Relaxed surfaces of Bi2GaO5 (Cc)

Miller indices refer to the conventional cell with roughly a = 15.5 Å, b = 7.0 Å, c = 10.9 Å, beta = 122.5°. A slab's termination, or an adsorbate's site, needn't be the most stable one. Unless it was free, the lattice is the bulk crystal's, which may come from another functional.

A (20-1) slab (16 Bi, 8 Ga and 40 O atoms), relaxed in r2SCAN with the first 32 atoms held:
64
Lattice="6.9379 0 0 3.469 9.2375 0 0 0 30.9737" pbc="T T F"
O 6.144 7.279 12.297
O 4.673 0.986 12.833
Bi 1.737 0.058 13.044
Ga 2.769 6.321 13.04
Bi 4.394 3.063 13.167
O 2.315 2.804 13.34
O 6.445 3.827 13.337
O 3.415 8.022 13.333
O 4.122 5.115 13.422
Bi 6.211 6.085 14.124
O 8.369 6.048 14.248
O 7.293 1.195 14.378
Ga 7.731 2.977 14.39
Bi 5.481 0.108 14.63
O 6.221 8.533 14.861
O 4.751 2.295 15.143
O 7.732 3.579 16.113
O 5.734 6.524 16.648
Ga 4.169 2.621 16.856
Bi 8.669 5.595 16.859
Bi 6.013 8.6 16.983
O 3.523 4.322 17.148
O 0.493 0.126 17.153
O 2.816 1.414 17.238
O 8.092 8.341 17.155
Bi 7.665 2.385 17.94
O 5.507 2.348 18.063
O 3.114 6.733 18.193
Ga 9.613 8.514 18.205
Bi 4.926 5.645 18.446
O 7.655 4.833 18.676
O 5.656 7.832 18.958
O 3.177 8.329 7.764
O 4.414 8.856 7.943
O 2.741 4.616 9.08
Bi 5.05 4.165 9.276
O 7.089 2.317 9.545
Bi 2.753 6.885 9.534
Ga 0.903 0.652 9.564
O 4.842 6.312 9.679
O 7.631 7.862 9.795
O 6.829 4.95 10.253
O 2.492 0.927 10.433
Bi 4.617 0.691 10.478
Ga 6.432 6.727 10.596
O 3.306 8.735 10.557
Bi 1.567 3.669 10.653
O 4.377 3.155 11.052
O 9.109 5.986 11.352
O 9.523 9.207 19.859
Bi 5.335 1.93 20.366
O 7.752 2.299 20.506
O 3.722 6.095 20.607
Ga 6.401 8.165 20.621
O 3.476 0.713 20.711
Bi 7.982 4.897 20.796
O 7.675 6.974 21.062
O 5.982 4.384 21.21
O 3.54 3.217 21.61
O 5.067 8.553 21.841
Ga 4.349 4.853 21.902
Bi 2.082 1.635 22.01
Bi 3.149 7.598 21.985
O 3.763 5.961 23.213

A (20-1) slab (16 Bi, 8 Ga and 40 O atoms), relaxed in r2SCAN with the first 32 atoms held:
64
Lattice="6.9379 0 0 3.469 9.2375 0 0 0 30.6918" pbc="T T F"
O 9.613 9.116 12.016
O 1.204 2.823 12.551
Bi 5.206 1.895 12.762
Ga 6.238 8.158 12.758
Bi 7.863 4.9 12.886
O 3.415 0.621 13.051
O 5.784 4.641 13.058
O 2.976 5.663 13.055
O 7.591 6.951 13.14
Bi 9.68 7.922 13.843
O 4.9 7.885 13.966
O 3.824 3.032 14.096
Ga 4.262 4.814 14.108
Bi 2.012 1.945 14.349
O 6.221 1.132 14.579
O 8.22 4.131 14.861
O 4.263 5.416 15.831
O 9.203 8.36 16.367
Ga 7.638 4.457 16.574
Bi 5.2 7.432 16.577
Bi 6.013 1.2 16.701
O 1.154 0.94 16.873
O 3.962 1.963 16.871
O 6.992 6.158 16.866
O 6.285 3.251 16.956
Bi 4.196 4.221 17.658
O 2.038 4.185 17.781
Ga 2.676 1.113 17.923
O 6.583 8.569 17.911
Bi 8.395 7.482 18.164
O 4.186 6.669 18.394
O 5.656 0.431 18.676
O 3.635 1.055 8.012
O 6.236 6.81 8.722
Bi 8.515 6.097 8.987
O 3.735 4.122 9.146
Ga 4.281 2.363 9.235
O 0.853 0.395 9.424
Bi 6.39 8.902 9.398
O 8.393 8.175 9.556
O 5.955 2.58 10.003
O 3.399 6.748 9.965
Bi 1.13 2.561 10.204
Bi 5.088 5.513 10.232
Ga 10.087 8.548 10.367
O 3.277 1.439 10.56
O 7.828 5.007 10.702
O 5.61 7.87 11.068
O 2.714 1.755 19.602
O 7.19 7.94 20.213
Ga 6.45 0.851 20.314
O 6.901 2.653 20.411
O 4.343 4.308 20.408
Bi 1.976 3.64 20.608
Bi 4.495 6.739 20.559
O 4.417 9.026 20.754
O 2.516 6.528 21.167
Bi 3.058 0.413 21.349
O 5.04 1.133 21.474
O 7.059 5.139 21.657
Ga 7.712 6.867 21.67
Bi 5.587 3.498 21.863
O 2.447 2.219 22.183
O 6.81 8.129 22.753

A (111) slab (24 Bi, 12 Ga and 60 O atoms), relaxed in r2SCAN with the first 34 atoms held:
96
Lattice="8.5811 0 0 2.397 12.4656 0 0 0 27.8856" pbc="T T F"
O 6.451 1.488 11.512
Bi 1.16 5.208 11.802
O 6.766 9.416 11.839
Ga 6.685 3.308 11.856
O 6.553 12.138 12.061
O 8.065 6.839 12.373
Bi 3.416 1.624 12.478
O 8.346 3.686 12.511
O 5.099 3.919 12.603
O 2.385 9.366 12.63
O 3.306 6.345 12.746
Bi 4.39 8.209 12.844
Bi 7.729 0.253 13.129
Ga 7.122 10.734 13.096
O 1.678 0.786 13.446
O 2.343 3.972 13.701
O 8.783 11.112 13.751
O 5.608 6.583 14.048
Bi 4.161 4.997 14.145
Ga 7.436 6.763 14.114
O 5.848 10.547 14.448
O 6.958 1.699 14.539
O 4.044 0.924 14.645
Bi 9.062 3.33 14.717
Bi 10.258 9.566 14.721
O 3.665 8.556 14.815
O 7.911 8.317 14.939
O 8.322 5.402 14.986
O 2.719 11.496 15.043
Bi 4.705 12.257 15.212
Ga 5.402 1.842 15.477
O 4.936 3.635 15.519
O 3.646 5.889 16.084
Ga 3.88 7.708 16.428
Bi 4.137 0.953 7.444
O 9.859 7.727 7.506
Bi 8.707 9.368 7.918
O 6.01 1.871 7.986
O 0.89 4.564 7.965
O 10.064 11.552 8.049
O 4.734 11.897 8.047
O 5.315 5.448 8.108
Bi 7.464 3.882 8.16
Ga 3.173 11.18 8.448
O 3.239 2.512 8.462
Ga 1.325 6.219 8.538
Bi 4.672 7.407 8.553
O 6.916 8.464 8.712
O 8.56 2.038 8.973
O 7.274 12.19 9.065
O 3.006 6.226 9.37
Bi 6.919 0.633 9.522
Ga 1.718 2.251 9.551
Bi 4.287 4.375 9.734
O 3.349 9.822 9.666
O 8.622 6.256 9.915
O 9.097 9.146 10.041
O 6.614 3.982 10.112
Bi 5.634 11.369 10.232
O 5.433 7.138 10.529
O 2.266 0.793 10.583
O 2.119 3.635 10.667
Bi 7.428 7.81 10.676
Ga 1.961 9.918 10.922
O 10.196 11.727 10.944
O 1.399 1.301 16.314
Bi 7.011 9.646 16.386
O 1.279 3.942 16.724
O 5.267 11.218 16.884
O 9.273 10.666 16.96
Bi 9.16 5.916 17.113
O 5.592 1.218 17.211
O 5.537 8.119 17.19
Bi 7.801 0.237 17.333
O 2.469 8.078 17.595
Ga 1.793 2.391 17.815
Bi 4.923 4.69 17.809
O 7.394 5.159 18.083
O 3.474 3.081 18.304
O 8.036 8.594 18.298
O 2.809 11.163 18.443
Ga 4.627 11.432 18.623
O 8.692 2.276 18.651
Bi 9.888 9.613 18.698
O 2.547 0.753 18.87
Bi 4.653 1.486 19.143
O 1.412 5.589 19.122
O 4.347 6.453 19.188
Ga 2.598 6.938 19.297
Bi 6.058 8.135 19.31
O 5.891 3.355 19.424
O 5.455 10.091 19.512
O 9.169 12.424 19.45
Bi 7.931 3.909 19.696
O 8.945 11.185 19.95
O 2.013 8.432 20.219

A (001) slab (16 Bi, 8 Ga and 40 O atoms), relaxed in r2SCAN with the first 34 atoms held:
64
Lattice="6.9379 0 0 -3.469 7.8487 0 0 0 32.7449" pbc="T T F"
Bi 5.2 2.196 11.72
Bi 1.457 3.75 12.043
O -0.493 6.206 12.616
O 4.186 3.784 12.887
O 0.054 2.178 13.026
Bi -2.544 5.863 13.318
O 4.263 0.998 13.506
O 2.315 5.969 13.61
Ga 0.793 7.031 13.688
O -2.187 7.603 14.528
Ga 0.7 1.496 14.612
Bi 4.196 2.495 15.095
O 2.038 2.606 15.159
O 4.673 5.051 15.259
O 0.355 6.602 15.417
O -0.653 1.585 15.874
Bi 1.737 5.039 16.211
Bi -1.457 6.593 16.534
O 3.962 1.201 17.106
O 2.752 6.627 17.377
O -0.054 5.022 17.517
Bi 6.013 0.857 17.809
O 2.675 3.842 17.997
O 1.154 0.964 18.101
Ga 2.676 2.026 18.179
O 5.656 2.598 19.018
Ga -0.7 4.339 19.102
Bi 2.742 5.338 19.585
O -2.038 5.45 19.65
O 5.734 0.046 19.75
O 3.114 1.597 19.908
O 0.653 4.429 20.365
Bi 1.731 0.034 20.701
Bi 4.926 1.588 21.024
Bi -1.861 7.138 7.5
O 0.726 3.367 7.992
O 2.586 0.865 8.463
O 4.643 3.389 8.481
O 3.396 7.17 8.606
Bi 2.602 3.036 8.884
O -0.773 5.967 8.901
Ga -0.645 4.09 9
O 2.238 4.788 10.162
Ga 2.74 6.56 10.188
Bi -0.715 7.517 10.641
O 2.478 2.208 10.847
O -0.308 3.675 10.767
O 1.415 7.602 10.876
O -2.806 6.666 11.419
O 2.872 4.203 21.697
O 0.668 1.556 21.925
O 3.54 0.1 22.022
O -1.291 3.711 22.349
Bi 0.818 3.695 22.304
O -2.615 6.717 22.466
Ga 4.267 4.862 22.792
O 0.697 5.458 23.492
Ga 0.378 7.3 23.721
Bi 0.589 0.368 24.025
O 1.377 3.024 24.183
O 3.789 4.841 24.544
O 2.013 7.354 24.626
O -1.031 7.655 24.802
Bi 1.89 4.943 25.215

A (10-1) slab (16 Bi, 8 Ga and 40 O atoms), relaxed in r2SCAN with the first 22 atoms held:
64
Lattice="6.9379 0 0 0 13.4486 0 0 0 24.4318" pbc="T T F"
Bi 5.481 0.603 10.405
Bi 4.926 7.327 10.405
Ga 4.169 3.935 10.812
Ga 6.238 10.659 10.812
O 2.752 0.065 11.055
O 0.717 6.789 11.055
O 2.816 3.158 11.811
Bi 0.727 4.356 11.838
O 0.653 9.882 11.811
Bi 2.742 11.08 11.838
O 5.507 4.395 11.96
O 4.9 11.119 11.96
O 0.493 2.049 12.471
O 2.976 8.773 12.471
Bi 2.544 1.324 12.765
Bi 0.925 8.049 12.765
O 4.623 1.209 13.054
O 5.784 7.933 13.054
O 1.204 6.149 13.668
O 2.265 12.873 13.668
Ga 6.145 1.947 13.82
Ga 4.262 8.671 13.82
O 6.382 2.871 7.196
O 4.025 9.596 7.196
Bi 4.395 2.214 7.651
Bi 6.012 8.938 7.651
O 2.279 2.288 7.883
O 1.19 9.012 7.883
O 4.553 0.306 8.483
O 5.854 7.03 8.483
Ga 0.656 2.866 8.557
Ga 2.813 9.59 8.557
Bi 1.675 6.428 9.144
Bi 1.794 13.152 9.144
O 0.391 1.348 9.607
O 3.078 8.072 9.607
O 4.832 2.702 9.658
O 0.759 4.329 9.681
O 5.575 9.426 9.658
O 2.71 11.053 9.681
O 3.467 5.493 10.102
O 0.001 12.217 10.102
Bi 5.059 5.552 14.36
Bi 5.348 12.276 14.36
O 2.377 1.837 14.843
O 6.001 3.466 14.775
O 1.092 8.562 14.843
O 4.406 10.19 14.775
O 6.645 0.622 15.005
O 3.762 7.346 15.005
O 3.184 4.754 15.21
O 0.285 11.479 15.21
Bi 1.868 6.553 15.657
Bi 1.601 13.277 15.657
Ga 2.848 3.162 16.077
Ga 0.621 9.886 16.077
O 6.148 5.626 16.246
O 4.259 12.35 16.246
Bi 6.221 3.624 16.864
Bi 4.186 10.349 16.864
O 1.336 3.175 17.138
O 2.133 9.899 17.138
O 4.272 2.848 17.195
O 6.135 9.572 17.195

A (10-1) slab (16 Bi, 8 Ga and 40 O atoms), relaxed in r2SCAN with the first 22 atoms held:
64
Lattice="6.9379 0 0 0 13.4486 0 0 0 24.4318" pbc="T T F"
Bi 5.481 0.603 10.405
Bi 4.926 7.327 10.405
Ga 4.169 3.935 10.812
Ga 6.238 10.659 10.812
O 2.752 0.065 11.055
O 0.717 6.789 11.055
O 2.816 3.158 11.811
Bi 0.727 4.356 11.838
O 0.653 9.882 11.811
Bi 2.742 11.08 11.838
O 5.507 4.395 11.96
O 4.9 11.119 11.96
O 0.493 2.049 12.471
O 2.976 8.773 12.471
Bi 2.544 1.324 12.765
Bi 0.925 8.049 12.765
O 4.623 1.209 13.054
O 5.784 7.933 13.054
O 1.204 6.149 13.668
O 2.265 12.873 13.668
Ga 6.145 1.947 13.82
Ga 4.262 8.671 13.82
O 6.316 2.921 7.191
O 4.091 9.646 7.191
Bi 4.354 2.242 7.659
O 2.304 2.79 7.662
Bi 6.053 8.966 7.659
O 1.164 9.514 7.662
O 4.423 0.318 8.533
Ga 0.658 2.872 8.501
O 5.984 7.042 8.533
Ga 2.811 9.597 8.501
Bi 1.665 6.331 9.145
Bi 1.804 13.056 9.145
O 0.395 1.324 9.494
O 3.074 8.048 9.494
O 4.817 2.69 9.668
O 0.729 4.312 9.685
O 5.59 9.414 9.668
O 2.74 11.036 9.685
O 3.457 5.484 10.103
O 0.012 12.208 10.103
Bi 5.06 5.548 14.377
Bi 5.347 12.272 14.377
O 2.376 1.84 14.834
O 5.998 3.461 14.78
O 1.093 8.564 14.834
O 4.409 10.185 14.78
O 6.647 0.623 15.005
O 3.76 7.348 15.005
O 3.178 4.757 15.211
O 0.291 11.481 15.211
Bi 1.867 6.555 15.66
Bi 1.602 13.279 15.66
Ga 2.845 3.162 16.078
Ga 0.624 9.886 16.078
O 6.15 5.621 16.252
O 4.257 12.345 16.252
Bi 6.219 3.614 16.878
Bi 4.188 10.339 16.878
O 1.338 3.163 17.134
O 2.131 9.887 17.134
O 4.259 2.852 17.197
O 6.147 9.576 17.197
